Relaxed structures: Fm-3m ScS(100) on Fm-3m Cu(100)

4 cells of ScS(100) on 9 of Cu(100), with [01-1] along [011]; the film is strained by +2.9% and +2.9% in the plane and −0.7% along its normal. The learned potential PET-MAD placed the film on the substrate, for up to three pairs of terminations. DFT then relaxed up to 6 Å on each side of the interface, with the rest of the substrate held and the rest of the film rigid, and the same atoms of each slab alone.

The interface (63 Cu, 20 S and 20 Sc atoms), relaxed in r2SCAN+rVV10:
103
Lattice="7.5718 0 0 0 7.5718 0 0 0 38.4" pbc="T T F"
Cu 0 2.523 7.531
Cu 2.524 2.523 7.531
Cu 5.048 2.523 7.531
Cu 0 5.047 7.531
Cu 2.524 5.047 7.531
Cu 5.048 5.047 7.531
Cu 0 7.57 7.531
Cu 2.524 7.57 7.531
Cu 5.048 7.57 7.531
Cu 1.261 1.261 9.249
Cu 3.785 1.261 9.249
Cu 6.309 1.261 9.249
Cu 1.261 3.784 9.249
Cu 3.785 3.784 9.249
Cu 6.309 3.784 9.249
Cu 1.261 6.308 9.249
Cu 3.785 6.308 9.249
Cu 6.309 6.308 9.249
Cu 0.001 0.001 11.027
Cu 2.525 0.001 11.027
Cu 5.048 0.001 11.027
Cu 0.001 2.525 11.027
Cu 2.525 2.525 11.027
Cu 5.048 2.525 11.027
Cu 0.001 5.049 11.027
Cu 2.525 5.049 11.027
Cu 5.048 5.049 11.027
Cu 1.262 1.262 12.781
Cu 3.786 1.262 12.781
Cu 6.31 1.262 12.781
Cu 1.262 3.786 12.781
Cu 3.786 3.786 12.781
Cu 6.31 3.786 12.781
Cu 1.262 6.31 12.781
Cu 3.786 6.31 12.781
Cu 6.31 6.31 12.781
Cu 2.523 0.027 14.577
Cu 5.07 0.021 14.571
Cu 7.55 0.02 14.571
Cu 2.523 2.499 14.578
Cu 5.069 2.502 14.572
Cu 7.551 2.503 14.572
Cu 2.522 5.043 14.575
Cu 5.074 5.043 14.577
Cu 7.545 5.043 14.577
Cu 1.227 3.75 16.294
Cu 3.818 3.751 16.291
Cu 1.228 6.339 16.282
Cu 3.817 6.338 16.278
Cu 1.208 1.265 16.381
Cu 3.838 1.264 16.377
Cu 6.31 3.725 16.386
Cu 6.31 6.354 16.375
Cu 6.311 1.259 16.506
Cu 2.523 5.051 17.874
Cu 2.525 2.537 18.032
Cu 0.01 5.043 18.025
Cu 5.034 5.043 18.017
Cu 2.524 7.561 18.003
Cu 5.022 7.54 18.248
Cu 0.02 2.537 18.282
Cu 5.028 2.539 18.275
Cu 0.025 7.542 18.257
Sc 2.492 4.927 20.421
Sc 2.487 1.155 20.491
Sc 6.281 4.914 20.493
Sc 6.284 1.166 20.568
S 0.597 3.036 20.597
S 4.391 3.032 20.593
S 0.585 6.838 20.587
S 4.403 6.842 20.586
S 2.494 1.149 23.101
S 6.279 1.15 23.126
Sc 0.583 3.026 23.142
Sc 4.405 3.027 23.14
S 2.494 4.937 23.075
S 6.279 4.937 23.102
Sc 0.584 6.846 23.137
Sc 4.403 6.845 23.136
Sc 2.493 1.149 25.7
Sc 6.279 1.149 25.7
S 0.6 3.042 25.7
S 4.386 3.042 25.7
Sc 2.493 4.935 25.7
Sc 6.279 4.935 25.7
S 0.6 6.828 25.7
S 4.386 6.828 25.7
S 2.494 1.147 28.231
S 6.28 1.147 28.231
S 2.494 4.933 28.231
S 6.28 4.933 28.231
Sc 0.605 3.042 28.299
Sc 4.391 3.042 28.299
Sc 0.605 6.828 28.299
Sc 4.391 6.828 28.299
Sc 2.495 1.146 30.682
Sc 6.281 1.146 30.682
Sc 2.495 4.932 30.682
Sc 6.281 4.932 30.682
S 0.603 3.039 30.955
S 4.389 3.039 30.955
S 0.603 6.825 30.955
S 4.389 6.825 30.955

The strained slab of Fm-3m ScS(100) alone (20 S and 20 Sc atoms), relaxed in r2SCAN+rVV10:
40
Lattice="7.5718 0 0 0 7.5718 0 0 0 24" pbc="T T F"
S 0.6 3.032 6.721
S 4.386 3.032 6.721
S 0.6 6.818 6.721
S 4.385 6.818 6.721
Sc 2.492 1.139 7.03
Sc 6.278 1.139 7.03
Sc 2.492 4.925 7.03
Sc 6.278 4.925 7.03
Sc 0.6 3.033 9.378
Sc 4.386 3.033 9.378
Sc 0.6 6.819 9.378
Sc 4.386 6.819 9.378
S 2.493 1.14 9.466
S 6.279 1.14 9.466
S 2.493 4.926 9.466
S 6.279 4.926 9.466
Sc 2.493 1.142 12.002
Sc 6.279 1.142 12.002
S 0.6 3.035 12.002
S 4.386 3.035 12.002
Sc 2.493 4.928 12.002
Sc 6.279 4.928 12.002
S 0.6 6.821 12.002
S 4.386 6.821 12.002
S 2.493 1.139 14.533
S 6.279 1.139 14.533
S 2.493 4.925 14.533
S 6.279 4.925 14.533
Sc 0.604 3.035 14.601
Sc 4.39 3.035 14.601
Sc 0.604 6.821 14.601
Sc 4.39 6.821 14.601
Sc 2.495 1.138 16.984
Sc 6.281 1.138 16.984
Sc 2.495 4.924 16.984
Sc 6.281 4.924 16.984
S 0.602 3.032 17.257
S 4.388 3.032 17.257
S 0.602 6.818 17.257
S 4.388 6.818 17.257
